Relaxed structures from a DFT study of an adlayer of atomic F on Mo/N-terminated β-Mo2N(001)

They can include metastable forms and reference structures, such as a clean host or a free molecule. Learned potentials proposed many of the starting structures, and made any amorphous part.

A slab (F10Mo72N36), relaxed in rev-vdW-DF2 with the first 72 atoms held:
118
Lattice="12.0037 0 0 -3.0009 9.0027 0 0 0 27.5" pbc="T T F"
Mo 1.511 1.5 6
Mo 7.512 1.5 6
Mo -1.49 4.501 6
Mo 4.511 4.501 6
Mo 1.51 7.502 6
Mo 7.512 7.502 6
N 0.01 0 6.094
N 6.012 0 6.094
N 3.011 3.001 6.094
N 9.013 3.001 6.094
N 0.01 6.002 6.094
N 6.012 6.002 6.094
Mo 4.511 1.5 6.189
Mo 10.513 1.5 6.189
Mo 1.511 4.501 6.189
Mo 7.512 4.501 6.189
Mo -1.49 7.502 6.189
Mo 4.511 7.502 6.189
Mo 3.011 0 7.997
Mo 9.013 0 7.997
Mo 0.01 3.001 7.997
Mo 6.012 3.001 7.997
Mo 3.011 6.002 7.997
Mo 9.013 6.002 7.997
N 1.511 1.5 8.091
N 7.512 1.5 8.091
N -1.49 4.501 8.091
N 4.511 4.501 8.091
N 1.51 7.502 8.091
N 7.512 7.502 8.091
Mo 0.01 0 8.185
Mo 6.012 0 8.185
Mo 3.011 3.001 8.185
Mo 9.013 3.001 8.185
Mo 0.01 6.002 8.185
Mo 6.012 6.002 8.185
Mo 4.511 1.5 9.993
Mo 10.513 1.5 9.993
Mo 1.511 4.501 9.993
Mo 7.512 4.501 9.993
Mo -1.49 7.502 9.993
Mo 4.511 7.502 9.993
N 3.011 0 10.088
N 9.013 0 10.088
N 0.01 3.001 10.088
N 6.012 3.001 10.088
N 3.011 6.002 10.088
N 9.013 6.002 10.088
Mo 1.511 1.5 10.182
Mo 7.512 1.5 10.182
Mo -1.49 4.501 10.182
Mo 4.511 4.501 10.182
Mo 1.51 7.502 10.182
Mo 7.512 7.502 10.182
Mo 0.01 0 11.99
Mo 6.012 0 11.99
Mo 3.011 3.001 11.99
Mo 9.013 3.001 11.99
Mo 0.01 6.002 11.99
Mo 6.012 6.002 11.99
N 4.511 1.5 12.084
N 10.513 1.5 12.084
N 1.511 4.501 12.084
N 7.512 4.501 12.084
N -1.49 7.502 12.084
N 4.511 7.502 12.084
Mo 3.011 0 12.178
Mo 9.013 0 12.178
Mo 0.01 3.001 12.178
Mo 6.012 3.001 12.178
Mo 3.011 6.002 12.178
Mo 9.013 6.002 12.178
Mo 1.504 1.494 14.008
Mo 7.506 1.494 14.008
N 2.995 3.014 14.049
N 8.996 3.014 14.049
N 0.002 5.998 14.034
N 6.004 5.998 14.034
N -2.989 8.99 14.024
N 3.013 8.99 14.024
Mo 4.49 4.515 14.109
Mo 10.492 4.515 14.109
Mo 1.496 7.499 14.078
Mo 7.498 7.499 14.078
Mo 4.532 1.465 14.232
Mo 10.534 1.465 14.232
Mo 1.505 4.514 14.285
Mo 7.507 4.514 14.285
Mo -1.494 7.494 14.279
Mo 4.508 7.494 14.279
Mo 3.078 0.09 15.946
Mo 9.08 0.09 15.946
Mo 0.051 3.019 15.988
Mo 6.053 3.019 15.988
Mo 2.982 5.984 16.027
Mo 8.983 5.984 16.027
N 1.49 1.487 16.061
N 7.492 1.487 16.061
Mo 3.143 2.882 16.067
Mo 9.144 2.882 16.067
Mo 3.013 8.951 16.136
Mo 9.014 8.951 16.136
N 4.489 4.484 16.215
N 10.49 4.484 16.215
Mo -0.056 6.013 16.162
Mo 5.946 6.013 16.162
N 1.461 7.501 16.175
N 7.463 7.501 16.175
F 3.573 1.571 17.587
F 9.575 1.571 17.587
F 0.27 3.143 17.857
F 6.271 3.143 17.857
F 2.875 5.867 17.903
F 8.877 5.867 17.903
F -0.125 6.153 18.014
F 5.877 6.153 18.014
F -2.864 8.934 17.991
F 3.137 8.933 17.991

A slab (F10Mo72N36), relaxed in rev-vdW-DF2 with the first 72 atoms held:
118
Lattice="12.0037 0 0 -3.0009 9.0027 0 0 0 27.5" pbc="T T F"
Mo 1.511 1.5 6
Mo 7.512 1.5 6
Mo -1.49 4.501 6
Mo 4.511 4.501 6
Mo 1.51 7.502 6
Mo 7.512 7.502 6
N 0.01 0 6.094
N 6.012 0 6.094
N 3.011 3.001 6.094
N 9.013 3.001 6.094
N 0.01 6.002 6.094
N 6.012 6.002 6.094
Mo 4.511 1.5 6.189
Mo 10.513 1.5 6.189
Mo 1.511 4.501 6.189
Mo 7.512 4.501 6.189
Mo -1.49 7.502 6.189
Mo 4.511 7.502 6.189
Mo 3.011 0 7.997
Mo 9.013 0 7.997
Mo 0.01 3.001 7.997
Mo 6.012 3.001 7.997
Mo 3.011 6.002 7.997
Mo 9.013 6.002 7.997
N 1.511 1.5 8.091
N 7.512 1.5 8.091
N -1.49 4.501 8.091
N 4.511 4.501 8.091
N 1.51 7.502 8.091
N 7.512 7.502 8.091
Mo 0.01 0 8.185
Mo 6.012 0 8.185
Mo 3.011 3.001 8.185
Mo 9.013 3.001 8.185
Mo 0.01 6.002 8.185
Mo 6.012 6.002 8.185
Mo 4.511 1.5 9.993
Mo 10.513 1.5 9.993
Mo 1.511 4.501 9.993
Mo 7.512 4.501 9.993
Mo -1.49 7.502 9.993
Mo 4.511 7.502 9.993
N 3.011 0 10.088
N 9.013 0 10.088
N 0.01 3.001 10.088
N 6.012 3.001 10.088
N 3.011 6.002 10.088
N 9.013 6.002 10.088
Mo 1.511 1.5 10.182
Mo 7.512 1.5 10.182
Mo -1.49 4.501 10.182
Mo 4.511 4.501 10.182
Mo 1.51 7.502 10.182
Mo 7.512 7.502 10.182
Mo 0.01 0 11.99
Mo 6.012 0 11.99
Mo 3.011 3.001 11.99
Mo 9.013 3.001 11.99
Mo 0.01 6.002 11.99
Mo 6.012 6.002 11.99
N 4.511 1.5 12.084
N 10.513 1.5 12.084
N 1.511 4.501 12.084
N 7.512 4.501 12.084
N -1.49 7.502 12.084
N 4.511 7.502 12.084
Mo 3.011 0 12.178
Mo 9.013 0 12.178
Mo 0.01 3.001 12.178
Mo 6.012 3.001 12.178
Mo 3.011 6.002 12.178
Mo 9.013 6.002 12.178
N 0.011 0.017 14.03
N 6.013 0.018 14.03
N 3.024 2.999 14.039
N 9.026 2.999 14.039
Mo 1.506 7.518 13.952
Mo 7.508 7.518 13.952
Mo -1.455 4.484 14.095
Mo 4.546 4.484 14.095
N 0.039 6.02 14.096
N 6.041 6.019 14.096
Mo 1.504 1.502 14.157
Mo 7.506 1.502 14.156
Mo -1.494 7.55 14.23
Mo 4.508 7.55 14.23
Mo 4.51 1.495 14.282
Mo 10.512 1.495 14.282
Mo 1.522 4.458 14.261
Mo 7.524 4.459 14.261
Mo 0.081 3.124 16.001
Mo 6.083 3.124 16.001
Mo 3.015 6.018 15.959
Mo 9.017 6.019 15.959
N 1.507 7.46 15.995
N 7.509 7.462 15.995
Mo -0.052 8.843 15.981
Mo 5.95 8.843 15.981
Mo 5.981 0.043 16.135
Mo 11.984 0.043 16.136
Mo -0.122 5.902 16.114
Mo 5.88 5.901 16.114
Mo 3.007 2.852 16.161
Mo 9.009 2.851 16.161
N 4.41 4.402 16.154
N 10.412 4.402 16.154
N 1.47 1.458 16.282
N 7.472 1.458 16.282
F 0.52 4.481 17.602
F 6.523 4.481 17.602
F -0.51 7.448 17.555
F 5.492 7.448 17.554
F 2.939 5.999 17.835
F 8.941 6 17.835
F 5.72 0.071 17.987
F 11.723 0.071 17.988
F 3.228 2.734 18.018
F 9.229 2.734 18.018

A slab (F10Mo72N36), relaxed in rev-vdW-DF2 with the first 72 atoms held:
118
Lattice="12.0037 0 0 -3.0009 9.0027 0 0 0 27.5" pbc="T T F"
Mo 1.511 1.5 6
Mo 7.512 1.5 6
Mo -1.49 4.501 6
Mo 4.511 4.501 6
Mo 1.51 7.502 6
Mo 7.512 7.502 6
N 0.01 0 6.094
N 6.012 0 6.094
N 3.011 3.001 6.094
N 9.013 3.001 6.094
N 0.01 6.002 6.094
N 6.012 6.002 6.094
Mo 4.511 1.5 6.189
Mo 10.513 1.5 6.189
Mo 1.511 4.501 6.189
Mo 7.512 4.501 6.189
Mo -1.49 7.502 6.189
Mo 4.511 7.502 6.189
Mo 3.011 0 7.997
Mo 9.013 0 7.997
Mo 0.01 3.001 7.997
Mo 6.012 3.001 7.997
Mo 3.011 6.002 7.997
Mo 9.013 6.002 7.997
N 1.511 1.5 8.091
N 7.512 1.5 8.091
N -1.49 4.501 8.091
N 4.511 4.501 8.091
N 1.51 7.502 8.091
N 7.512 7.502 8.091
Mo 0.01 0 8.185
Mo 6.012 0 8.185
Mo 3.011 3.001 8.185
Mo 9.013 3.001 8.185
Mo 0.01 6.002 8.185
Mo 6.012 6.002 8.185
Mo 4.511 1.5 9.993
Mo 10.513 1.5 9.993
Mo 1.511 4.501 9.993
Mo 7.512 4.501 9.993
Mo -1.49 7.502 9.993
Mo 4.511 7.502 9.993
N 3.011 0 10.088
N 9.013 0 10.088
N 0.01 3.001 10.088
N 6.012 3.001 10.088
N 3.011 6.002 10.088
N 9.013 6.002 10.088
Mo 1.511 1.5 10.182
Mo 7.512 1.5 10.182
Mo -1.49 4.501 10.182
Mo 4.511 4.501 10.182
Mo 1.51 7.502 10.182
Mo 7.512 7.502 10.182
Mo 0.01 0 11.99
Mo 6.012 0 11.99
Mo 3.011 3.001 11.99
Mo 9.013 3.001 11.99
Mo 0.01 6.002 11.99
Mo 6.012 6.002 11.99
N 4.511 1.5 12.084
N 10.513 1.5 12.084
N 1.511 4.501 12.084
N 7.512 4.501 12.084
N -1.49 7.502 12.084
N 4.511 7.502 12.084
Mo 3.011 0 12.178
Mo 9.013 0 12.178
Mo 0.01 3.001 12.178
Mo 6.012 3.001 12.178
Mo 3.011 6.002 12.178
Mo 9.013 6.002 12.178
N 5.993 0.011 14.024
N 3.015 3.005 14.032
N 9.019 2.988 14.022
N 0.005 6.002 14.026
Mo 7.512 7.502 14.032
N -2.98 8.997 14.027
Mo 1.499 1.485 14.058
Mo 7.503 1.5 14.066
Mo -1.482 4.498 14.051
Mo 4.513 4.508 14.112
N 6.023 6.02 14.101
Mo 1.502 7.492 14.076
Mo 7.541 4.477 14.238
Mo 4.485 7.537 14.241
Mo 4.488 1.501 14.273
Mo 10.518 1.5 14.267
Mo 1.497 4.472 14.268
Mo -1.494 7.494 14.296
Mo 0.028 3.004 15.921
Mo 3.016 0.002 16.006
Mo 6.084 3.106 15.952
Mo 9.002 6.004 15.986
Mo 3.11 6.086 15.951
Mo 6.013 8.98 15.992
Mo 5.963 0.031 16.143
N 1.406 1.426 16.147
Mo 2.899 2.945 16.148
Mo 9.021 2.943 16.133
N -1.477 4.455 16.131
Mo 5.849 5.835 16.134
Mo 0.057 5.931 16.142
N 7.42 7.404 16.123
Mo 8.91 8.961 16.143
N 7.472 1.511 16.159
N 4.365 4.358 16.16
N 1.518 7.468 16.172
F 6.51 4.399 17.588
F 4.391 6.498 17.581
F 9.034 6.019 17.864
F 5.954 8.93 17.867
F -0.045 8.957 17.883
F 11.874 0.033 17.997
F 5.902 0.125 17.998
F 9.131 2.903 17.99
F 2.808 3.017 18.016
F 0.168 5.785 18

A slab (F12Mo72N36), relaxed in rev-vdW-DF2 with the first 72 atoms held:
120
Lattice="12.0037 0 0 -3.0009 9.0027 0 0 0 27.5" pbc="T T F"
Mo 1.511 1.5 6
Mo 7.512 1.5 6
Mo -1.49 4.501 6
Mo 4.511 4.501 6
Mo 1.51 7.502 6
Mo 7.512 7.502 6
N 0.01 0 6.094
N 6.012 0 6.094
N 3.011 3.001 6.094
N 9.013 3.001 6.094
N 0.01 6.002 6.094
N 6.012 6.002 6.094
Mo 4.511 1.5 6.189
Mo 10.513 1.5 6.189
Mo 1.511 4.501 6.189
Mo 7.512 4.501 6.189
Mo -1.49 7.502 6.189
Mo 4.511 7.502 6.189
Mo 3.011 0 7.997
Mo 9.013 0 7.997
Mo 0.01 3.001 7.997
Mo 6.012 3.001 7.997
Mo 3.011 6.002 7.997
Mo 9.013 6.002 7.997
N 1.511 1.5 8.091
N 7.512 1.5 8.091
N -1.49 4.501 8.091
N 4.511 4.501 8.091
N 1.51 7.502 8.091
N 7.512 7.502 8.091
Mo 0.01 0 8.185
Mo 6.012 0 8.185
Mo 3.011 3.001 8.185
Mo 9.013 3.001 8.185
Mo 0.01 6.002 8.185
Mo 6.012 6.002 8.185
Mo 4.511 1.5 9.993
Mo 10.513 1.5 9.993
Mo 1.511 4.501 9.993
Mo 7.512 4.501 9.993
Mo -1.49 7.502 9.993
Mo 4.511 7.502 9.993
N 3.011 0 10.088
N 9.013 0 10.088
N 0.01 3.001 10.088
N 6.012 3.001 10.088
N 3.011 6.002 10.088
N 9.013 6.002 10.088
Mo 1.511 1.5 10.182
Mo 7.512 1.5 10.182
Mo -1.49 4.501 10.182
Mo 4.511 4.501 10.182
Mo 1.51 7.502 10.182
Mo 7.512 7.502 10.182
Mo 0.01 0 11.99
Mo 6.012 0 11.99
Mo 3.011 3.001 11.99
Mo 9.013 3.001 11.99
Mo 0.01 6.002 11.99
Mo 6.012 6.002 11.99
N 4.511 1.5 12.084
N 10.513 1.5 12.084
N 1.511 4.501 12.084
N 7.512 4.501 12.084
N -1.49 7.502 12.084
N 4.511 7.502 12.084
Mo 3.011 0 12.178
Mo 9.013 0 12.178
Mo 0.01 3.001 12.178
Mo 6.012 3.001 12.178
Mo 3.011 6.002 12.178
Mo 9.013 6.002 12.178
N 0.011 0 14.025
N 6.012 0 14.025
Mo 1.511 1.5 14.023
Mo 7.513 1.5 14.023
N 3.012 3.001 14.025
N 9.013 3.001 14.025
Mo -1.49 4.501 14.023
Mo 4.511 4.501 14.023
N 0.011 6.002 14.025
N 6.012 6.002 14.025
Mo 1.511 7.502 14.023
Mo 7.513 7.502 14.023
Mo 4.513 1.502 14.274
Mo 10.515 1.502 14.274
Mo 1.512 4.502 14.273
Mo 7.513 4.502 14.274
Mo -1.489 7.503 14.274
Mo 4.513 7.503 14.274
Mo 3.012 0.001 15.988
Mo 9.014 0.001 15.988
Mo 0.011 3.002 15.989
Mo 6.013 3.002 15.989
Mo 3.012 6.002 15.988
Mo 9.014 6.002 15.988
Mo 0.01 0.001 16.142
Mo 6.012 0 16.142
N 1.511 1.5 16.11
N 7.513 1.5 16.11
Mo 3.011 3.001 16.142
Mo 9.013 3.001 16.142
N -1.49 4.501 16.109
N 4.512 4.501 16.109
Mo 0.011 6.002 16.142
Mo 6.012 6.002 16.142
N 1.511 7.502 16.11
N 7.513 7.502 16.11
F 3.012 0.001 17.861
F 9.014 0.001 17.861
F 0.012 3.003 17.862
F 6.014 3.003 17.862
F 3.012 6.001 17.861
F 9.014 6.002 17.861
F 0.011 0.002 17.984
F 6.014 0.001 17.984
F 3.012 3.003 17.984
F 9.014 3.003 17.984
F 0.013 6.001 17.984
F 6.014 6.002 17.984

A slab (F12Mo72N36), relaxed in rev-vdW-DF2 with the first 72 atoms held:
120
Lattice="12.0037 0 0 -3.0009 9.0027 0 0 0 27.5" pbc="T T F"
Mo 1.511 1.5 6
Mo 7.512 1.5 6
Mo -1.49 4.501 6
Mo 4.511 4.501 6
Mo 1.51 7.502 6
Mo 7.512 7.502 6
N 0.01 0 6.094
N 6.012 0 6.094
N 3.011 3.001 6.094
N 9.013 3.001 6.094
N 0.01 6.002 6.094
N 6.012 6.002 6.094
Mo 4.511 1.5 6.189
Mo 10.513 1.5 6.189
Mo 1.511 4.501 6.189
Mo 7.512 4.501 6.189
Mo -1.49 7.502 6.189
Mo 4.511 7.502 6.189
Mo 3.011 0 7.997
Mo 9.013 0 7.997
Mo 0.01 3.001 7.997
Mo 6.012 3.001 7.997
Mo 3.011 6.002 7.997
Mo 9.013 6.002 7.997
N 1.511 1.5 8.091
N 7.512 1.5 8.091
N -1.49 4.501 8.091
N 4.511 4.501 8.091
N 1.51 7.502 8.091
N 7.512 7.502 8.091
Mo 0.01 0 8.185
Mo 6.012 0 8.185
Mo 3.011 3.001 8.185
Mo 9.013 3.001 8.185
Mo 0.01 6.002 8.185
Mo 6.012 6.002 8.185
Mo 4.511 1.5 9.993
Mo 10.513 1.5 9.993
Mo 1.511 4.501 9.993
Mo 7.512 4.501 9.993
Mo -1.49 7.502 9.993
Mo 4.511 7.502 9.993
N 3.011 0 10.088
N 9.013 0 10.088
N 0.01 3.001 10.088
N 6.012 3.001 10.088
N 3.011 6.002 10.088
N 9.013 6.002 10.088
Mo 1.511 1.5 10.182
Mo 7.512 1.5 10.182
Mo -1.49 4.501 10.182
Mo 4.511 4.501 10.182
Mo 1.51 7.502 10.182
Mo 7.512 7.502 10.182
Mo 0.01 0 11.99
Mo 6.012 0 11.99
Mo 3.011 3.001 11.99
Mo 9.013 3.001 11.99
Mo 0.01 6.002 11.99
Mo 6.012 6.002 11.99
N 4.511 1.5 12.084
N 10.513 1.5 12.084
N 1.511 4.501 12.084
N 7.512 4.501 12.084
N -1.49 7.502 12.084
N 4.511 7.502 12.084
Mo 3.011 0 12.178
Mo 9.013 0 12.178
Mo 0.01 3.001 12.178
Mo 6.012 3.001 12.178
Mo 3.011 6.002 12.178
Mo 9.013 6.002 12.178
Mo 4.511 4.502 13.868
N 0.01 0 14.041
N 6.012 0 14.021
N 9.021 2.991 14.028
Mo -1.49 4.501 13.992
N 0.002 6.012 14.028
Mo 1.519 1.499 14.118
Mo 7.494 1.521 14.095
N 3.024 3.009 14.092
N 5.998 5.994 14.092
Mo 1.528 7.481 14.095
Mo 7.504 7.504 14.119
Mo 4.514 1.459 14.242
Mo 1.478 4.496 14.229
Mo 7.544 4.507 14.229
Mo 4.509 7.544 14.242
Mo 10.511 1.502 14.308
Mo -1.489 7.5 14.308
N 4.511 4.501 15.84
Mo 3.023 0.01 16.027
Mo 0.011 3.019 16.002
Mo 5.987 3.028 16.009
Mo 3.036 5.976 16.009
Mo 9.012 5.984 16.002
Mo 6.001 8.994 16.027
Mo 6.012 -0.001 16.144
Mo 2.955 2.945 16.095
Mo 8.934 3.011 16.145
N -1.491 4.501 16.064
Mo 0.087 5.991 16.145
Mo 6.066 6.057 16.095
N 1.488 1.48 16.226
N 7.49 1.497 16.193
N 1.531 7.505 16.192
N 7.534 7.521 16.227
Mo -2.992 9.002 16.185
F 4.473 2.541 17.492
F 2.532 4.453 17.492
F 6.49 4.551 17.493
F 4.548 6.462 17.493
F 9.023 0.025 17.902
F -0.058 2.999 17.875
F 9.079 6.002 17.875
F 0.002 8.981 17.902
F 8.997 3.048 17.989
F 0.023 5.954 17.989
F -2.99 9.002 18.033
F 3.011 9.001 18

A slab (F12Mo72N36), relaxed in rev-vdW-DF2 with the first 72 atoms held:
120
Lattice="12.0037 0 0 -3.0009 9.0027 0 0 0 27.5" pbc="T T F"
Mo 1.511 1.5 6
Mo 7.512 1.5 6
Mo -1.49 4.501 6
Mo 4.511 4.501 6
Mo 1.51 7.502 6
Mo 7.512 7.502 6
N 0.01 0 6.094
N 6.012 0 6.094
N 3.011 3.001 6.094
N 9.013 3.001 6.094
N 0.01 6.002 6.094
N 6.012 6.002 6.094
Mo 4.511 1.5 6.189
Mo 10.513 1.5 6.189
Mo 1.511 4.501 6.189
Mo 7.512 4.501 6.189
Mo -1.49 7.502 6.189
Mo 4.511 7.502 6.189
Mo 3.011 0 7.997
Mo 9.013 0 7.997
Mo 0.01 3.001 7.997
Mo 6.012 3.001 7.997
Mo 3.011 6.002 7.997
Mo 9.013 6.002 7.997
N 1.511 1.5 8.091
N 7.512 1.5 8.091
N -1.49 4.501 8.091
N 4.511 4.501 8.091
N 1.51 7.502 8.091
N 7.512 7.502 8.091
Mo 0.01 0 8.185
Mo 6.012 0 8.185
Mo 3.011 3.001 8.185
Mo 9.013 3.001 8.185
Mo 0.01 6.002 8.185
Mo 6.012 6.002 8.185
Mo 4.511 1.5 9.993
Mo 10.513 1.5 9.993
Mo 1.511 4.501 9.993
Mo 7.512 4.501 9.993
Mo -1.49 7.502 9.993
Mo 4.511 7.502 9.993
N 3.011 0 10.088
N 9.013 0 10.088
N 0.01 3.001 10.088
N 6.012 3.001 10.088
N 3.011 6.002 10.088
N 9.013 6.002 10.088
Mo 1.511 1.5 10.182
Mo 7.512 1.5 10.182
Mo -1.49 4.501 10.182
Mo 4.511 4.501 10.182
Mo 1.51 7.502 10.182
Mo 7.512 7.502 10.182
Mo 0.01 0 11.99
Mo 6.012 0 11.99
Mo 3.011 3.001 11.99
Mo 9.013 3.001 11.99
Mo 0.01 6.002 11.99
Mo 6.012 6.002 11.99
N 4.511 1.5 12.084
N 10.513 1.5 12.084
N 1.511 4.501 12.084
N 7.512 4.501 12.084
N -1.49 7.502 12.084
N 4.511 7.502 12.084
Mo 3.011 0 12.179
Mo 9.013 0 12.179
Mo 0.01 3.001 12.179
Mo 6.012 3.001 12.179
Mo 3.011 6.002 12.179
Mo 9.013 6.002 12.179
N 0.01 0 14.025
N 6.012 0 14.025
Mo 1.511 1.501 14.024
Mo 7.513 1.501 14.023
N 3.011 3.001 14.025
N 9.013 3.001 14.025
Mo -1.491 4.502 14.021
Mo 4.511 4.501 14.022
N 0.01 6.002 14.025
N 6.012 6.002 14.025
Mo 1.51 7.503 14.026
Mo 7.512 7.503 14.024
Mo 4.512 1.499 14.274
Mo 10.513 1.5 14.274
Mo 1.51 4.501 14.274
Mo 7.512 4.502 14.274
Mo -1.49 7.503 14.274
Mo 4.511 7.502 14.274
Mo 3.01 0 15.99
Mo 9.012 0 15.988
Mo 0.009 3.001 15.988
Mo 6.011 3.001 15.988
Mo 3.012 6.001 15.989
Mo 9.013 6.001 15.988
Mo 0.011 0.001 16.142
Mo 6.012 -0.001 16.142
N 1.511 1.501 16.111
N 7.513 1.501 16.109
Mo 3.011 3 16.142
Mo 9.013 3.002 16.142
N -1.489 4.503 16.107
N 4.512 4.502 16.108
Mo 0.012 6.004 16.142
Mo 6.014 6.003 16.142
N 1.512 7.503 16.113
N 7.513 7.503 16.111
F 3.01 0 17.863
F 9.012 0.001 17.861
F 0.009 3.002 17.861
F 6.01 3 17.861
F 3.016 6.002 17.861
F 9.013 6 17.861
F 0.01 0 17.984
F 6.014 0.003 17.985
F 3.013 3.002 17.984
F 9.014 3.002 17.984
F 0.008 6 17.984
F 6.012 6 17.984

A slab (F14Mo72N36), relaxed in rev-vdW-DF2 with the first 72 atoms held:
122
Lattice="12.0037 0 0 -3.0009 9.0027 0 0 0 27.5" pbc="T T F"
Mo 1.511 1.5 6
Mo 7.512 1.5 6
Mo -1.49 4.501 6
Mo 4.511 4.501 6
Mo 1.51 7.502 6
Mo 7.512 7.502 6
N 0.01 0 6.094
N 6.012 0 6.094
N 3.011 3.001 6.094
N 9.013 3.001 6.094
N 0.01 6.002 6.094
N 6.012 6.002 6.094
Mo 4.511 1.5 6.189
Mo 10.513 1.5 6.189
Mo 1.511 4.501 6.189
Mo 7.512 4.501 6.189
Mo -1.49 7.502 6.189
Mo 4.511 7.502 6.189
Mo 3.011 0 7.997
Mo 9.013 0 7.997
Mo 0.01 3.001 7.997
Mo 6.012 3.001 7.997
Mo 3.011 6.002 7.997
Mo 9.013 6.002 7.997
N 1.511 1.5 8.091
N 7.512 1.5 8.091
N -1.49 4.501 8.091
N 4.511 4.501 8.091
N 1.51 7.502 8.091
N 7.512 7.502 8.091
Mo 0.01 0 8.185
Mo 6.012 0 8.185
Mo 3.011 3.001 8.185
Mo 9.013 3.001 8.185
Mo 0.01 6.002 8.185
Mo 6.012 6.002 8.185
Mo 4.511 1.5 9.993
Mo 10.513 1.5 9.993
Mo 1.511 4.501 9.993
Mo 7.512 4.501 9.993
Mo -1.49 7.502 9.993
Mo 4.511 7.502 9.993
N 3.011 0 10.088
N 9.013 0 10.088
N 0.01 3.001 10.088
N 6.012 3.001 10.088
N 3.011 6.002 10.088
N 9.013 6.002 10.088
Mo 1.511 1.5 10.182
Mo 7.512 1.5 10.182
Mo -1.49 4.501 10.182
Mo 4.511 4.501 10.182
Mo 1.51 7.502 10.182
Mo 7.512 7.502 10.182
Mo 0.01 0 11.99
Mo 6.012 0 11.99
Mo 3.011 3.001 11.99
Mo 9.013 3.001 11.99
Mo 0.01 6.002 11.99
Mo 6.012 6.002 11.99
N 4.511 1.5 12.084
N 10.513 1.5 12.084
N 1.511 4.501 12.084
N 7.512 4.501 12.084
N -1.49 7.502 12.084
N 4.511 7.502 12.084
Mo 3.011 0 12.178
Mo 9.013 0 12.178
Mo 0.01 3.001 12.178
Mo 6.012 3.001 12.178
Mo 3.011 6.002 12.178
Mo 9.013 6.002 12.178
Mo 1.484 1.507 14.028
Mo 7.486 1.506 14.027
N 3.013 3.002 14.014
N 9.015 3.002 14.014
Mo -1.463 4.494 14.047
Mo 4.539 4.494 14.046
Mo 1.513 7.502 13.961
Mo 7.515 7.502 13.962
N -0.003 0.01 14.075
N 5.999 0.01 14.075
N 0.027 5.996 14.086
N 6.029 5.996 14.085
Mo 4.445 1.473 14.226
Mo 10.447 1.473 14.226
Mo 1.582 4.533 14.226
Mo 7.583 4.532 14.226
Mo -1.492 7.503 14.257
Mo 4.51 7.503 14.257
Mo 0.024 3.003 15.994
Mo 6.026 3.003 15.994
Mo 2.979 6.037 15.966
Mo 8.981 6.037 15.966
N 1.501 7.491 16.038
N 7.503 7.491 16.038
Mo 0.052 8.978 15.967
Mo 6.054 8.978 15.967
N 1.54 1.49 16.106
N 7.542 1.49 16.106
Mo 3 2.993 16.129
Mo 9.002 2.993 16.129
N 4.456 4.478 16.13
N 10.458 4.478 16.131
Mo 0.009 0.086 16.185
Mo 6.011 0.086 16.185
Mo -0.03 5.875 16.189
Mo 5.972 5.876 16.189
F 5.372 1.807 17.496
F 11.374 1.808 17.497
F 0.639 4.216 17.511
F 6.64 4.217 17.51
F 3.128 0.078 17.828
F 9.13 0.079 17.828
F 2.88 5.927 17.826
F 8.882 5.928 17.826
F -0.363 6.474 17.913
F 5.638 6.475 17.913
F -2.657 8.544 17.923
F 3.345 8.544 17.922
F 2.987 2.988 17.972
F 8.989 2.987 17.972
